Relaxed structures from a DFT study of the aqueous cleavage of the Si-O bond of Si(CH3)(OH)2-OSiH3 (a cluster model of a low-k organosilicate) by H3PO4 with H3O⁺; 3 further explicit waters, its parts already together

They can include metastable forms and fragments. Learned potentials proposed many of the starting structures.

The reactants' complex (1 C, 20 H, 11 O, 1 P and 2 Si atoms, charge +1, singlet), relaxed in B3LYP-D4 in a continuum of water:
35
pbc="F F F"
C -0.629 -1.679 -2.807
Si 0.188 -0.674 -1.506
O 0.623 -1.65 -0.236
O -0.824 0.507 -0.938
O 1.536 0.081 -2.009
Si 2.523 1.39 -2.149
O 2.162 1.515 1.451
P 0.735 1.773 2.029
O 0.987 3.089 2.864
O -0.207 2.239 0.871
O 0.194 0.641 2.834
O -3.467 0.096 -0.857
O -0.772 -1.554 1.96
O 2.916 -0.951 1.025
O -3.253 -1.4 1.445
H 0.06 -2.445 -3.195
H -1.514 -2.189 -2.395
H -0.955 -1.043 -3.645
H 1.504 -1.474 0.186
H -1.809 0.361 -0.943
H 3.745 1.165 -1.343
H 2.893 1.543 -3.576
H 1.825 2.61 -1.682
H 2.452 0.554 1.33
H 0.192 3.497 3.251
H -0.461 1.544 0.171
H -3.992 0.912 -0.805
H -3.828 -0.391 -1.617
H -1.785 -1.465 1.76
H -0.287 -1.674 1.079
H -0.427 -0.664 2.331
H 3.727 -0.983 0.491
H 3.11 -1.464 1.827
H -3.758 -0.976 2.156
H -3.402 -0.842 0.642

The products' complex (1 C, 20 H, 11 O, 1 P and 2 Si atoms, charge +1, singlet), relaxed in B3LYP-D4 in a continuum of water:
35
pbc="F F F"
C 2.275 -1.63 -1.177
Si 1.47 0.003 -0.968
O 0.082 0.172 -1.819
O 2.408 1.304 -1.343
O -1.384 -2.196 1.226
Si -0.391 -3.405 1.784
O 1.1 0.276 3.158
P 0.409 0.854 1.865
O 0.639 2.38 1.871
O -1.021 0.42 1.904
O 1.175 0.242 0.653
O 0.964 3.538 -0.313
O -2.684 0.975 0.006
O -1.304 2.515 -1.538
O -2.114 -1.259 -1.173
H 2.601 -1.764 -2.221
H 1.566 -2.436 -0.93
H 3.153 -1.721 -0.519
H -0.677 -0.45 -1.679
H -1.278 -1.276 1.574
H -0.752 -3.785 3.172
H -0.6 -4.554 0.876
H 1.028 -2.975 1.755
H 2.041 0.5 3.271
H 2.799 1.375 -2.227
H -2.064 0.832 0.802
H 0.119 3.374 -0.795
H -0.776 1.747 -1.869
H -2.231 1.674 -0.586
H 1.614 2.962 -0.772
H -2.614 0.102 -0.514
H -1.74 2.906 -2.312
H -2.695 -1.791 -1.737
H -1.887 -1.802 -0.375
H 0.77 2.893 0.95

An intermediate (1 C, 20 H, 11 O, 1 P and 2 Si atoms, charge +1, singlet), relaxed in B3LYP-D4 in a continuum of water:
35
pbc="F F F"
C 2.048 0.171 -2.006
Si 1.469 0.14 -0.233
O 1.416 -1.312 0.641
O 0.503 1.418 0.365
O 2.878 0.694 0.577
Si 4.382 1.284 0.377
O -1.468 1.61 -1.371
P -1.491 0.039 -1.57
O -2.807 -0.538 -1.104
O -1.473 -0.202 -3.139
O -0.263 -0.545 -0.91
O -3.706 0.439 1.001
O -2.499 -2.849 0.366
O -0.73 -1.893 1.918
O -1.438 0.641 2.164
H 1.916 -0.822 -2.462
H 1.43 0.875 -2.588
H 3.1 0.468 -2.121
H 2.182 -1.405 1.23
H 1.028 2.114 0.79
H 4.373 2.538 -0.424
H 4.962 1.581 1.711
H 5.264 0.305 -0.314
H -0.77 1.845 -0.698
H -3.387 0.038 0.073
H -0.642 0.054 -3.578
H -0.75 1.02 1.558
H -4.13 1.301 0.837
H -2.84 0.604 1.53
H -2.179 -3.589 -0.174
H -2.659 -2.107 -0.265
H -1.061 -0.968 2.138
H 0.131 -1.734 1.383
H -1.432 -2.321 1.282
H -1.357 1.105 3.013
